Relaxed point defects in CaMgSeS (R3m)

Each is one defect in a periodic cell, named by the atoms that it adds and removes. Nearby atoms may have rearranged, and its site needn't be the most stable one. Unless it was free, the lattice is the bulk crystal's, which may come from another functional.

Mg in place of one S atom (Ca12Mg13S11Se12, charge -1, atomic moments summing to 0.3 μB), loosely relaxed in r2SCAN+rVV10:
48
Lattice="-7.861 2.2693 -6.4207 -1.9652 -7.9424 -6.4207 -9.8262 1.1346 6.4207" pbc="T T T"
Mg -9.828 -2.983 -9.274
Mg -9.786 -5.642 -8.89
S -5.677 -5.646 -8.062
S -11.916 -2.125 -8.066
S -7.723 -2.088 -8.066
Ca -7.92 -4.567 -6.63
Ca -11.731 -4.518 -6.598
Ca -13.819 -1.167 -6.369
Ca -9.82 -1.154 -6.385
Ca -15.769 -4.52 -6.348
Ca -3.893 -4.547 -6.345
Ca -5.883 -1.095 -6.346
Ca -7.876 2.261 -6.337
Se -5.947 -3.432 -4.654
Se -7.884 -6.793 -4.629
Se -13.729 -3.442 -4.62
Se -9.828 -3.43 -4.626
Se -11.872 -0.046 -4.616
Se -3.932 -6.843 -4.508
Se -17.722 -3.425 -4.471
Se -7.892 0.012 -4.514
Mg -13.656 -5.673 -3.058
Mg -9.814 -5.664 -3.094
Mg -5.949 -5.653 -3.104
Mg -11.799 -2.35 -3.072
Mg -7.873 -2.322 -3.104
Mg -3.983 -2.295 -3.066
Mg -15.665 -2.235 -3.069
Mg -13.832 1.17 -3.072
Mg -10.176 0.932 -3.01
Mg -5.54 0.926 -2.861
S -11.761 -4.573 -1.628
S -7.896 -4.556 -1.646
S -9.889 -1.279 -1.647
S -5.835 -1.304 -1.644
S -13.741 -1.124 -1.636
S -1.948 -1.123 -1.641
S -15.738 2.319 -1.629
S -11.95 2.289 -1.648
Ca -7.818 0.046 -0.174
Ca -11.754 0.023 0
Ca -3.942 0.016 0.038
Ca -9.837 -3.452 0.074
Se -11.783 -2.202 1.84
Se -7.881 -2.224 1.799
Se -13.695 1.111 1.839
Se -9.781 1.164 1.77
Mg -9.776 -1.043 3.362

Mg in place of one S atom (Ca12Mg13S11Se12, charge -3, atomic moments summing to 0.3 μB), relaxed in r2SCAN+rVV10:
48
Lattice="-7.861 2.2693 -6.4207 -1.9652 -7.9424 -6.4207 -9.8262 1.1346 6.4207" pbc="T T T"
Mg -9.787 -3.059 -9.297
Mg -9.843 -5.679 -8.67
S -5.654 -5.624 -8.092
S -11.918 -2.137 -8.073
S -7.701 -2.081 -8.09
Ca -11.731 -4.588 -6.614
Ca -7.925 -4.575 -6.623
Ca -15.751 -4.495 -6.361
Ca -13.803 -1.159 -6.365
Ca -9.812 -1.181 -6.4
Ca -5.872 -1.108 -6.35
Ca -3.898 -4.529 -6.35
Ca -7.887 2.257 -6.313
Se -7.884 -6.797 -4.615
Se -3.965 -6.808 -4.576
Se -17.661 -3.389 -4.578
Se -13.707 -3.435 -4.614
Se -9.83 -3.427 -4.615
Se -5.94 -3.428 -4.643
Se -11.838 -0.026 -4.61
Se -7.877 -0.025 -4.573
Mg -9.813 -5.662 -3.099
Mg -5.94 -5.67 -3.112
Mg -11.786 -2.357 -3.081
Mg -7.881 -2.307 -3.11
Mg -3.99 -2.301 -3.057
Mg -15.665 -2.236 -3.092
Mg -13.832 1.185 -3.082
Mg -13.658 -5.678 -3.041
Mg -10.145 0.955 -2.904
Mg -5.58 1.002 -2.882
S -7.873 -4.542 -1.675
S -9.924 -1.363 -1.651
S -5.845 -1.307 -1.652
S -11.763 -4.586 -1.616
S -13.732 -1.117 -1.644
S -1.975 -1.138 -1.621
S -15.753 2.322 -1.617
S -12.042 2.299 -1.65
Ca -7.874 0.08 -0.194
Ca -11.71 0.048 -0.017
Ca -3.966 0.039 0.018
Ca -9.807 -3.446 0.064
Se -11.775 -2.199 1.837
Se -7.866 -2.209 1.808
Se -13.687 1.117 1.836
Se -9.812 1.144 1.838
Mg -9.784 -1.044 3.381

Mg in place of one Se atom (Ca12Mg13S12Se11, charge +2), loosely relaxed in r2SCAN+rVV10:
48
Lattice="-7.861 2.2693 -6.4207 -1.9652 -7.9424 -6.4207 -9.8262 1.1346 6.4207" pbc="T T T"
Mg -7.854 -4.539 -10.011
Mg -10.261 -3.167 -9.492
S -9.727 -5.62 -8.268
S -6.01 -5.621 -8.265
S -7.873 -2.396 -8.261
S -11.892 -2.222 -8.036
Ca -15.74 -4.545 -6.43
Ca -11.77 -4.548 -6.445
Ca -7.858 -4.541 -6.405
Ca -13.806 -1.168 -6.363
Ca -9.839 -1.14 -6.44
Se -3.945 -6.805 -4.663
Se -7.863 -0.019 -4.661
Se -7.865 -6.811 -4.636
Se -13.746 -3.435 -4.613
Se -9.826 -3.412 -4.638
Se -5.9 -3.41 -4.624
Se -11.793 -0.005 -4.62
Mg -13.741 -5.691 -3.128
Mg -9.83 -5.678 -3.093
Mg -5.968 -5.671 -3.102
Mg -11.71 -2.265 -3.104
Mg -7.893 -2.338 -3.101
Mg -3.939 -2.278 -3.112
Mg -15.289 -2.024 -3.06
Mg -5.905 0.633 -3.071
Mg -9.843 1.122 -3.138
Mg -13.71 1.197 -3.104
S -7.896 -4.562 -1.662
S -11.8 -4.536 -1.671
S -9.785 -1.134 -1.679
S -1.963 -1.134 -1.697
S -15.722 2.256 -1.672
S -11.769 2.301 -1.68
S -5.903 -1.25 -1.613
S -13.642 -1.071 -1.624
Ca -11.776 -6.802 -0.029
Ca -13.775 -3.4 -0.042
Ca -9.838 -3.422 -0.009
Ca -15.725 -0.022 -0.042
Ca -11.73 0.033 0.007
Ca -7.855 0.019 -0.021
Ca -3.939 -0.012 -0.019
Se -11.805 -2.267 1.778
Se -7.879 -2.253 1.807
Se -13.758 1.116 1.779
Se -9.8 1.145 1.795
Mg -9.831 -1.117 3.294

Mg in place of one Se atom (Ca12Mg13S12Se11, charge +4), relaxed in r2SCAN+rVV10:
48
Lattice="-7.861 2.2693 -6.4207 -1.9652 -7.9424 -6.4207 -9.8262 1.1346 6.4207" pbc="T T T"
Mg -10.394 -3.129 -9.548
Mg -7.845 -4.516 -9.13
S -9.728 -5.61 -8.281
S -5.986 -5.62 -8.227
S -7.859 -2.361 -8.212
S -11.921 -2.222 -8.029
Ca -15.616 -4.619 -6.604
Ca -11.768 -4.528 -6.436
Ca -13.836 -1.189 -6.375
Ca -9.87 -1.146 -6.443
Ca -7.847 -4.532 -6.153
Se -3.904 -6.832 -4.716
Se -11.825 -0.023 -4.653
Se -7.859 0.037 -4.711
Se -7.857 -6.853 -4.605
Se -13.818 -3.466 -4.636
Se -9.857 -3.382 -4.603
Se -5.853 -3.386 -4.592
Mg -13.715 -5.706 -3.176
Mg -9.879 1.102 -3.211
Mg -9.837 -5.684 -3.098
Mg -5.953 -5.675 -3.101
Mg -7.883 -2.316 -3.108
Mg -3.939 -2.278 -3.105
Mg -11.734 -2.235 -3.122
Mg -15.165 -1.963 -3.086
Mg -5.92 0.511 -3.125
Mg -13.695 1.16 -3.121
S -2.02 -1.167 -1.764
S -7.923 -4.574 -1.665
S -11.806 -4.538 -1.689
S -9.768 -1.063 -1.739
S -15.722 2.251 -1.687
S -11.699 2.276 -1.733
S -5.919 -1.273 -1.606
S -13.599 -1.048 -1.607
Ca -9.847 -3.277 -0.186
Ca -13.753 -3.389 -0.044
Ca -15.702 -0.012 -0.041
Ca -11.69 0.047 0.003
Ca -7.842 0.011 -0.015
Ca -3.959 -0.037 -0.025
Se -11.755 -2.311 1.759
Se -7.943 -2.308 1.788
Se -13.762 1.174 1.752
Se -9.782 1.156 1.781
Mg -9.83 -1.091 3.249
Ca -9.936 1.068 6.215

Mg in place of one Se atom (Ca12Mg13S12Se11, charge -2, atomic moments summing to 0.6 μB), relaxed in r2SCAN+rVV10:
48
Lattice="-7.861 2.2693 -6.4207 -1.9652 -7.9424 -6.4207 -9.8262 1.1346 6.4207" pbc="T T T"
Ca -9.778 -5.643 -12.734
Mg -10.016 -3.281 -9.649
S -9.907 -5.727 -8.057
S -11.813 -2.257 -8.099
S -5.778 -5.695 -8.031
S -7.819 -2.169 -8.037
Ca -7.846 -4.535 -6.57
Ca -11.797 -4.564 -6.44
Ca -3.865 -4.57 -6.373
Ca -13.791 -1.157 -6.419
Ca -9.825 -1.136 -6.44
Ca -15.769 -4.544 -6.347
Se -7.89 -6.783 -4.657
Se -9.81 -3.445 -4.658
Se -4.081 -6.853 -4.586
Se -13.686 -3.416 -4.627
Se -5.904 -3.413 -4.638
Se -7.959 -0.102 -4.59
Se -11.815 -0.02 -4.61
Mg -17.702 -3.401 -4.341
Mg -5.87 0.928 -3.216
Mg -13.741 -5.68 -3.057
Mg -9.835 -5.682 -3.081
Mg -5.969 -5.671 -3.115
Mg -11.751 -2.306 -3.109
Mg -7.887 -2.331 -3.119
Mg -3.911 -2.257 -3.105
Mg -15.53 -2.185 -3.054
Mg -9.829 1.126 -3.073
Mg -13.767 1.18 -3.107
S -11.785 -4.533 -1.705
S -7.855 -4.535 -1.703
S -9.835 -1.18 -1.679
S -5.894 -1.164 -1.68
S -15.712 2.267 -1.702
S -11.837 2.282 -1.676
S -13.724 -1.122 -1.645
S -1.948 -1.126 -1.636
Ca -11.757 0.02 -0.041
Ca -7.883 -0.004 -0.017
Ca -3.931 -0.008 -0.019
Ca -15.713 0.059 0.04
Ca -9.857 -3.441 0.069
Se -7.835 -2.218 1.797
Se -11.816 -2.124 1.813
Se -13.648 1.044 1.812
Se -9.829 1.127 1.823
Mg -9.818 -1.128 3.365

Mg in place of one Se atom (Ca12Mg13S12Se11, charge -4), loosely relaxed in r2SCAN+rVV10:
48
Lattice="-7.861 2.2693 -6.4207 -1.9652 -7.9424 -6.4207 -9.8262 1.1346 6.4207" pbc="T T T"
Ca -9.758 -5.633 -12.683
Mg -9.984 -3.351 -9.661
S -11.825 -2.268 -8.119
S -10.072 -5.815 -8.016
S -5.645 -5.762 -7.981
S -7.819 -2.02 -7.98
Ca -7.857 -4.544 -6.862
Ca -11.818 -4.578 -6.429
Ca -13.825 -1.175 -6.394
Ca -9.857 -1.149 -6.428
Ca -15.796 -4.488 -6.269
Se -7.893 -6.721 -4.714
Se -9.764 -3.482 -4.715
Se -5.903 -3.414 -4.689
Se -4.111 -6.878 -4.567
Se -13.577 -3.427 -4.615
Se -8.007 -0.123 -4.57
Se -11.837 -0.03 -4.594
Mg -17.664 -3.395 -4.306
Mg -15.523 -2.17 -3.216
Mg -5.932 0.969 -3.239
Mg -9.818 -5.67 -3.078
Mg -5.982 -5.656 -3.138
Mg -7.887 -2.357 -3.142
Mg -11.702 -2.335 -3.103
Mg -3.911 -2.26 -3.11
Mg -13.766 1.24 -3.103
Mg -13.714 -5.685 -3.027
Mg -9.884 1.097 -3.045
S -11.745 -4.531 -1.711
S -7.838 -4.527 -1.727
S -9.851 -1.243 -1.664
S -5.908 -1.17 -1.701
S -13.748 -1.132 -1.658
S -15.691 2.3 -1.707
S -11.895 2.297 -1.661
S -1.961 -1.132 -1.606
Ca -11.768 0.011 -0.044
Ca -7.905 -0.011 -0.012
Ca -3.956 -0.022 -0.009
Ca -13.645 -3.443 0.057
Ca -15.7 0.106 0.054
Ca -9.82 -3.502 0.155
Se -11.799 -2.127 1.83
Se -7.793 -2.11 1.811
Se -13.639 1.054 1.831
Se -9.834 1.124 1.852
Mg -9.816 -1.098 3.4

Mg in place of one Se atom (Ca12Mg13S12Se11, charge +3, atomic moments summing to 0.3 μB), relaxed in r2SCAN+rVV10:
48
Lattice="-7.861 2.2693 -6.4207 -1.9652 -7.9424 -6.4207 -9.8262 1.1346 6.4207" pbc="T T T"
Mg -7.849 -4.533 -9.528
Mg -10.336 -3.14 -9.539
S -9.705 -5.608 -8.279
S -6.015 -5.608 -8.25
S -7.866 -2.407 -8.248
S -11.908 -2.221 -8.038
Ca -15.683 -4.581 -6.496
Ca -11.764 -4.537 -6.446
Ca -13.818 -1.174 -6.371
Ca -9.854 -1.149 -6.448
Ca -7.853 -4.538 -6.293
Se -3.937 -6.817 -4.688
Se -7.868 -0.007 -4.687
Se -7.862 -6.829 -4.625
Se -13.766 -3.448 -4.623
Se -9.841 -3.4 -4.625
Se -5.88 -3.398 -4.606
Se -11.806 -0.012 -4.635
Mg -9.86 1.112 -3.172
Mg -13.731 -5.698 -3.148
Mg -9.83 -5.679 -3.099
Mg -5.969 -5.673 -3.102
Mg -11.713 -2.252 -3.11
Mg -7.894 -2.337 -3.102
Mg -3.935 -2.275 -3.11
Mg -15.216 -1.984 -3.091
Mg -5.92 0.558 -3.117
Mg -13.7 1.187 -3.11
S -7.912 -4.571 -1.655
S -11.798 -4.539 -1.675
S -9.777 -1.105 -1.701
S -1.984 -1.148 -1.723
S -15.723 2.259 -1.675
S -11.738 2.293 -1.701
S -5.91 -1.264 -1.617
S -13.62 -1.058 -1.622
Ca -9.841 -3.354 -0.076
Ca -13.769 -3.392 -0.048
Ca -15.715 -0.022 -0.048
Ca -11.713 0.042 0.002
Ca -7.844 0.016 -0.023
Ca -3.954 -0.022 -0.027
Se -11.787 -2.278 1.766
Se -7.901 -2.267 1.797
Se -13.76 1.137 1.766
Se -9.792 1.15 1.789
Mg -9.831 -1.106 3.273
Ca -9.869 1.106 6.324

Mg in place of one Se atom (Ca12Mg13S12Se11, charge +1, atomic moments summing to 0.3 μB), relaxed in r2SCAN+rVV10:
48
Lattice="-7.861 2.2693 -6.4207 -1.9652 -7.9424 -6.4207 -9.8262 1.1346 6.4207" pbc="T T T"
Mg -7.993 -4.626 -10.295
Mg -10.187 -3.139 -9.556
S -9.741 -5.628 -8.259
S -5.917 -5.618 -8.179
S -7.824 -2.306 -8.17
S -11.864 -2.228 -8.059
Ca -11.763 -4.541 -6.456
Ca -7.857 -4.537 -6.45
Ca -15.755 -4.577 -6.382
Ca -13.792 -1.159 -6.374
Ca -9.828 -1.147 -6.441
Se -7.877 -6.809 -4.637
Se -3.975 -6.806 -4.649
Se -13.758 -3.427 -4.607
Se -9.833 -3.423 -4.637
Se -5.911 -3.416 -4.614
Se -11.794 -0.004 -4.619
Se -7.882 -0.048 -4.646
Mg -13.741 -5.685 -3.103
Mg -9.826 -5.677 -3.086
Mg -5.974 -5.678 -3.102
Mg -11.731 -2.269 -3.11
Mg -7.902 -2.342 -3.101
Mg -3.934 -2.276 -3.111
Mg -5.849 0.677 -3.137
Mg -9.826 1.131 -3.135
Mg -13.723 1.182 -3.11
Mg -15.401 -2.083 -2.999
S -11.792 -4.539 -1.672
S -9.79 -1.146 -1.674
S -1.952 -1.128 -1.67
S -15.719 2.266 -1.673
S -11.779 2.301 -1.675
S -7.899 -4.564 -1.636
S -5.893 -1.225 -1.637
S -13.661 -1.082 -1.64
Ca -11.78 -6.806 -0.012
Ca -13.752 -3.394 -0.017
Ca -9.872 -3.421 0.039
Ca -15.708 -0.004 -0.015
Ca -11.727 0.033 -0.02
Ca -7.846 0.021 -0.035
Ca -3.939 0.002 -0.022
Se -7.878 -2.264 1.812
Se -11.823 -2.189 1.786
Se -13.699 1.06 1.787
Se -9.793 1.149 1.792
Mg -9.826 -1.12 3.32

Mg in place of one Se atom (Ca12Mg13S12Se11, charge -1, atomic moments summing to 0.9 μB), loosely relaxed in r2SCAN+rVV10:
48
Lattice="-7.861 2.2693 -6.4207 -1.9652 -7.9424 -6.4207 -9.8262 1.1346 6.4207" pbc="T T T"
Mg -9.995 -3.32 -9.488
S -9.886 -5.711 -8.055
S -5.833 -5.702 -8.052
S -11.818 -2.257 -8.085
S -7.862 -2.206 -8.052
Ca -7.852 -4.539 -6.511
Ca -11.792 -4.559 -6.414
Ca -15.763 -4.519 -6.416
Ca -13.783 -1.151 -6.408
Ca -9.832 -1.138 -6.411
Se -7.875 -6.784 -4.636
Se -3.99 -6.833 -4.606
Se -13.699 -3.415 -4.625
Se -9.806 -3.433 -4.638
Se -5.889 -3.404 -4.635
Se -11.809 -0.013 -4.604
Se -7.905 -0.043 -4.6
Mg -17.687 -3.405 -4.378
Mg -13.767 -5.672 -3.086
Mg -9.83 -5.677 -3.084
Mg -5.93 -5.673 -3.121
Mg -11.753 -2.292 -3.111
Mg -7.873 -2.305 -3.12
Mg -3.908 -2.257 -3.121
Mg -15.544 -2.175 -3.074
Mg -5.896 0.944 -3.068
Mg -9.83 1.13 -3.08
Mg -13.759 1.171 -3.112
S -11.805 -4.528 -1.714
S -7.837 -4.529 -1.714
S -9.828 -1.154 -1.671
S -5.898 -1.167 -1.663
S -13.732 -1.124 -1.658
S -1.972 -1.141 -1.656
S -15.715 2.253 -1.715
S -11.812 2.273 -1.672
Ca -11.758 -6.794 -0.005
Ca -9.829 -3.451 0.001
Ca -13.721 -3.424 0.014
Ca -15.722 0.037 0.01
Ca -11.785 -0.002 -0.001
Ca -7.874 0.004 0.005
Ca -3.938 -0.007 0.005
Se -11.797 -2.23 1.805
Se -7.842 -2.222 1.794
Se -13.721 1.105 1.8
Se -9.838 1.12 1.828
Mg -9.825 -1.154 3.337

Mg in place of one Se atom (Ca12Mg13S12Se11, charge -3, atomic moments summing to 0.3 μB), loosely relaxed in r2SCAN+rVV10:
48
Lattice="-7.861 2.2693 -6.4207 -1.9652 -7.9424 -6.4207 -9.8262 1.1346 6.4207" pbc="T T T"
Ca -9.759 -5.637 -12.671
Mg -10.042 -3.321 -9.706
S -9.947 -5.746 -8.066
S -11.831 -2.27 -8.122
S -5.738 -5.723 -8.027
S -7.828 -2.108 -8.024
Ca -7.834 -4.526 -6.661
Ca -11.79 -4.577 -6.451
Ca -13.82 -1.173 -6.398
Ca -9.855 -1.158 -6.448
Ca -15.802 -4.483 -6.247
Se -7.893 -6.737 -4.679
Se -9.776 -3.474 -4.678
Se -5.895 -3.405 -4.66
Se -4.127 -6.874 -4.589
Se -13.563 -3.432 -4.619
Se -8.016 -0.139 -4.587
Se -11.828 -0.024 -4.608
Mg -17.67 -3.402 -4.261
Mg -5.931 0.897 -3.286
Mg -15.491 -2.148 -3.237
Mg -9.836 -5.684 -3.066
Mg -5.986 -5.66 -3.12
Mg -7.895 -2.358 -3.119
Mg -11.702 -2.317 -3.096
Mg -3.913 -2.263 -3.105
Mg -9.862 1.112 -3.064
Mg -13.753 1.229 -3.097
Mg -13.724 -5.68 -3.036
S -11.759 -4.538 -1.684
S -7.857 -4.539 -1.705
S -9.838 -1.216 -1.652
S -5.913 -1.173 -1.703
S -13.743 -1.128 -1.667
S -15.702 2.293 -1.686
S -11.865 2.294 -1.653
S -1.946 -1.126 -1.615
Ca -13.675 -3.444 0.033
Ca -11.774 0.005 -0.045
Ca -7.89 0.011 -0.032
Ca -3.962 -0.015 -0.031
Ca -15.714 0.089 0.033
Ca -9.817 -3.511 0.18
Se -11.812 -2.125 1.818
Se -7.791 -2.098 1.804
Se -13.636 1.042 1.82
Se -9.831 1.127 1.828
Mg -9.815 -1.109 3.386

One Se vacancy (Ca24Mg24S24Se23, charge +2), relaxed in r2SCAN+rVV10:
95
Lattice="3.9305 -11.3463 -6.4207 7.861 -9.0771 6.4207 -9.8262 -10.2117 0" pbc="T T T"
Se -3.957 -20.419 -4.587
Se -1.927 -16.948 -4.614
Se 1.921 -16.949 -4.613
Se 3.841 -13.614 -4.616
Se 1.918 -10.287 -4.614
Mg -0.01 -22.689 -3.08
Mg -1.982 -19.311 -3.079
Mg 1.959 -19.306 -3.081
Mg -3.933 -15.893 -3.093
Mg 3.934 -15.883 -3.103
Mg 7.846 -15.853 -3.105
Mg 5.912 -12.478 -3.075
Mg -0.002 -9.074 -3.104
Mg 3.935 -9.059 -3.083
Mg 1.986 -5.7 -3.107
Mg -0.004 -16.108 -2.92
Mg -2.162 -12.371 -2.921
Mg 2.156 -12.37 -2.92
S -0.009 -24.963 -1.674
S -1.965 -21.558 -1.653
S 1.97 -21.57 -1.666
S -3.912 -18.145 -1.668
S 3.916 -18.145 -1.678
S 7.856 -18.104 -1.703
S -5.878 -14.748 -1.682
S -1.915 -14.719 -1.738
S 1.912 -14.723 -1.73
S 5.865 -14.739 -1.672
S -0.005 -11.403 -1.731
S -1.965 -7.958 -1.678
S 1.965 -7.969 -1.677
S 0.044 -4.569 -1.699
S 5.916 -21.572 -1.642
S -0.005 -18.207 -1.617
S -3.98 -11.32 -1.62
S 3.971 -11.317 -1.616
Ca 5.774 -23.899 -0.135
Ca 7.856 -20.281 -0.136
Ca -1.846 -3.478 -0.135
Ca 0.008 -27.222 -0.003
Ca 3.921 -27.249 0.005
Ca 1.949 -23.833 -0.001
Ca 0.009 -20.46 0.033
Ca -3.905 -20.409 0.036
Ca 3.921 -20.422 -0.009
Ca -1.981 -17.017 0.022
Ca 1.97 -17.03 0.023
Ca 5.886 -17.013 -0.004
Ca -7.847 -13.611 -0.003
Ca -3.947 -13.625 0.015
Ca -0.009 -13.618 0.017
Ca 3.934 -13.618 0.029
Ca 7.857 -13.625 -0.003
Ca -5.929 -10.189 0.032
Ca -1.974 -10.199 0.023
Ca 1.96 -10.204 0.028
Ca -3.934 -6.817 -0.008
Ca 0.001 -6.82 -0.004
Ca 3.924 -6.807 -0.01
Se 1.971 -26.106 1.813
Se 0.014 -22.716 1.82
Se 4.012 -22.699 1.806
Se 5.933 -19.362 1.805
Se -1.956 -19.29 1.832
Se 1.976 -19.298 1.831
Se -3.945 -15.88 1.803
Se -0.008 -15.896 1.805
Se 3.931 -15.893 1.824
Se 7.865 -15.906 1.8
Se -5.916 -12.471 1.819
Se -1.986 -12.479 1.8
Se 1.954 -12.484 1.821
Se 5.905 -12.487 1.83
Se -3.939 -9.062 1.828
Se -0.008 -9.069 1.823
Se 3.927 -9.065 1.826
Se 1.95 -5.66 1.795
Mg 1.943 -21.563 3.335
Mg -0.001 -18.157 3.339
Mg 3.915 -18.15 3.338
Mg -1.999 -14.762 3.314
Mg 1.941 -14.776 3.309
Mg 5.917 -14.774 3.3
Mg -0.039 -11.352 3.308
Mg 3.931 -11.346 3.307
Mg 7.889 -11.346 3.31
Mg 1.954 -7.911 3.3
Mg 5.91 -7.924 3.304
S -0.046 -13.645 4.725
S -0.008 -20.427 4.761
S -1.977 -17.021 4.753
S 1.955 -17.012 4.756
S 3.929 -13.593 4.779
S 5.861 -10.231 4.785
Ca 7.855 -9.075 6.41

Se in place of one Ca atom (Ca23Mg24S24Se25, charge +2), relaxed in r2SCAN+rVV10:
96
Lattice="3.9305 -11.3463 -6.4207 7.861 -9.0771 6.4207 -9.8262 -10.2117 0" pbc="T T T"
Se 3.923 -11.347 -6.177
Se 3.932 -13.412 -4.752
Se 2.141 -10.316 -4.751
Se -4.111 -20.527 -4.75
Se -0.053 -20.411 -4.579
Se -1.995 -17.061 -4.575
Se 1.978 -16.981 -4.57
Se 0.012 -13.612 -4.6
Mg 0.002 -22.689 -3.089
Mg 1.968 -19.305 -3.065
Mg -3.933 -15.887 -3.085
Mg -0.003 -15.867 -3.079
Mg 7.859 -15.881 -3.089
Mg -1.961 -12.497 -3.085
Mg 1.966 -5.671 -3.09
Mg 1.92 -12.51 -3.015
Mg 5.937 -12.502 -3.02
Mg 3.93 -9.029 -3.019
Mg -1.799 -19.189 -2.934
Mg 3.923 -16.081 -2.936
Mg -0.172 -8.981 -2.942
S -0.019 -24.941 -1.661
S 5.883 -21.571 -1.655
S -1.988 -21.526 -1.684
S -3.918 -18.185 -1.681
S 7.847 -18.148 -1.657
S -5.884 -14.774 -1.655
S -1.954 -14.757 -1.654
S 2.008 -14.752 -1.678
S 5.854 -14.746 -1.685
S -3.914 -11.356 -1.66
S 0.02 -11.31 -1.684
S 3.924 -11.346 -1.685
S 1.945 -7.975 -1.686
S 0 -4.551 -1.655
S 1.953 -21.554 -1.648
S 3.927 -18.202 -1.603
S 0.051 -18.12 -1.613
S -2.01 -7.918 -1.611
Ca 0.004 -27.208 -0.039
Ca 3.912 -27.21 -0.035
Ca 1.955 -23.827 0.022
Ca 5.89 -23.839 0.02
Ca 0.006 -20.422 0.041
Ca 3.93 -20.447 0.049
Ca 7.842 -20.444 -0.037
Ca -1.962 -17.013 0.041
Ca 5.905 -17.03 0.033
Ca -7.838 -13.62 -0.036
Ca -3.928 -13.621 0.02
Ca -0.001 -13.619 0.008
Ca 3.932 -13.604 0.036
Ca 7.852 -13.611 0.032
Ca -5.881 -10.231 -0.036
Ca -1.981 -10.205 0.036
Ca 1.966 -10.212 0.035
Ca 5.886 -10.215 0.034
Ca -3.954 -6.79 0.037
Ca -0.008 -6.795 0.034
Ca 3.925 -6.815 0.034
Ca -1.989 -3.41 -0.034
Ca 1.975 -17.015 0.081
Se 1.959 -26.119 1.824
Se -0.003 -22.683 1.85
Se 3.939 -22.712 1.83
Se -1.969 -19.288 1.824
Se 5.943 -19.293 1.844
Se 3.946 -15.882 1.842
Se 7.881 -15.924 1.831
Se -5.913 -12.469 1.82
Se -1.965 -12.466 1.813
Se 1.941 -12.49 1.817
Se -0.009 -9.067 1.835
Se 1.937 -5.633 1.833
Se 1.958 -19.306 1.865
Se -3.926 -15.89 1.851
Se -0.017 -15.879 1.858
Se 5.895 -12.47 1.858
Se 3.933 -9.079 1.854
Mg 2.011 -21.591 3.325
Mg 3.915 -18.154 3.349
Mg 1.958 -14.754 3.345
Mg -1.97 -14.688 3.317
Mg 5.892 -14.739 3.349
Mg 3.865 -11.378 3.317
Mg -0.016 -11.339 3.344
Mg -0.025 -18.167 3.371
Mg 7.865 -11.318 3.369
Mg 1.964 -7.951 3.35
Mg 5.916 -7.954 3.368
S -0.079 -20.383 4.827
S -1.975 -17.115 4.83
S 1.963 -17.015 4.771
S -0.016 -13.606 4.759
S 3.915 -13.612 4.763
S 5.981 -10.163 4.833

One Ca vacancy (Ca23Mg24S24Se24, charge -2), relaxed in r2SCAN+rVV10:
95
Lattice="3.9305 -11.3463 -6.4207 7.861 -9.0771 6.4207 -9.8262 -10.2117 0" pbc="T T T"
Se -3.925 -20.416 -4.554
Se -1.975 -17.008 -4.605
Se 1.955 -17.011 -4.609
Se -0.007 -13.613 -4.587
Se 3.928 -13.621 -4.556
Se 1.956 -10.205 -4.551
Mg -0.013 -22.693 -3.072
Mg -2.011 -19.31 -3.109
Mg 1.956 -19.278 -3.092
Mg -3.941 -15.889 -3.074
Mg -0.001 -15.883 -3.087
Mg 7.868 -15.887 -3.079
Mg 3.932 -15.831 -3.109
Mg -1.966 -12.465 -3.075
Mg 2.01 -12.451 -3.131
Mg 5.854 -12.455 -3.133
Mg 0.044 -9.094 -3.103
Mg 3.93 -9.12 -3.131
Mg 1.964 -5.661 -3.078
S 0.003 -24.969 -1.652
S 1.972 -21.557 -1.658
S -0.008 -18.156 -1.665
S 7.866 -18.153 -1.657
S 3.94 -18.143 -1.668
S -5.904 -14.739 -1.654
S -1.969 -14.742 -1.657
S -1.958 -7.939 -1.66
S 0.001 -4.53 -1.657
S -1.954 -21.564 -1.639
S 5.897 -21.545 -1.649
S -3.931 -18.137 -1.639
S 5.913 -14.758 -1.641
S 1.951 -14.745 -1.64
S -0.011 -11.354 -1.631
S -3.93 -11.335 -1.648
S 3.932 -11.343 -1.622
S 1.964 -7.92 -1.638
Ca 3.885 -27.309 0.018
Ca 1.963 -23.834 0.012
Ca 5.904 -23.822 0.011
Ca 0.006 -20.426 0.014
Ca 3.939 -20.414 0.01
Ca 7.955 -20.423 0.016
Ca 9.875 -17.098 0.018
Ca -1.966 -17.008 0.016
Ca 1.97 -17.016 -0.002
Ca 5.911 -17.022 0.014
Ca -3.941 -13.611 0.012
Ca 0.003 -13.614 0.024
Ca 3.939 -13.618 0.01
Ca 7.87 -13.624 0.01
Ca -5.99 -10.208 0.015
Ca -1.972 -10.209 0.014
Ca 1.965 -10.201 0.011
Ca 5.897 -10.208 0.013
Ca -3.936 -6.807 0.011
Ca 0.001 -6.789 0.013
Ca 3.926 -6.791 0.009
Ca -1.923 -3.319 0.014
Ca 1.92 -3.318 0.015
Se 1.964 -26.088 1.83
Se -0.006 -22.701 1.806
Se 3.924 -22.687 1.829
Se -1.963 -19.283 1.8
Se 1.971 -19.268 1.799
Se 5.899 -19.292 1.817
Se -3.943 -15.881 1.806
Se 0.02 -15.89 1.807
Se 3.937 -15.885 1.826
Se 7.871 -15.885 1.822
Se -5.891 -12.48 1.83
Se -1.969 -12.484 1.836
Se 1.979 -12.472 1.833
Se 5.908 -12.486 1.804
Se -3.932 -9.083 1.816
Se -0.003 -9.069 1.825
Se 3.93 -9.058 1.804
Se 1.967 -5.66 1.82
Mg 1.927 -21.534 3.347
Mg 3.927 -18.162 3.339
Mg 1.963 -14.752 3.348
Mg 5.907 -14.732 3.335
Mg 0.012 -11.347 3.349
Mg 3.974 -11.32 3.35
Mg 1.985 -7.936 3.333
Mg -0.06 -18.186 3.411
Mg -1.964 -14.792 3.352
Mg 7.862 -11.272 3.408
Mg 5.959 -7.972 3.41
S 0.054 -20.449 4.697
S -1.962 -16.956 4.701
S 5.847 -10.236 4.7
S 1.967 -17.017 4.763
S 0.012 -13.613 4.776
S 3.938 -13.621 4.772
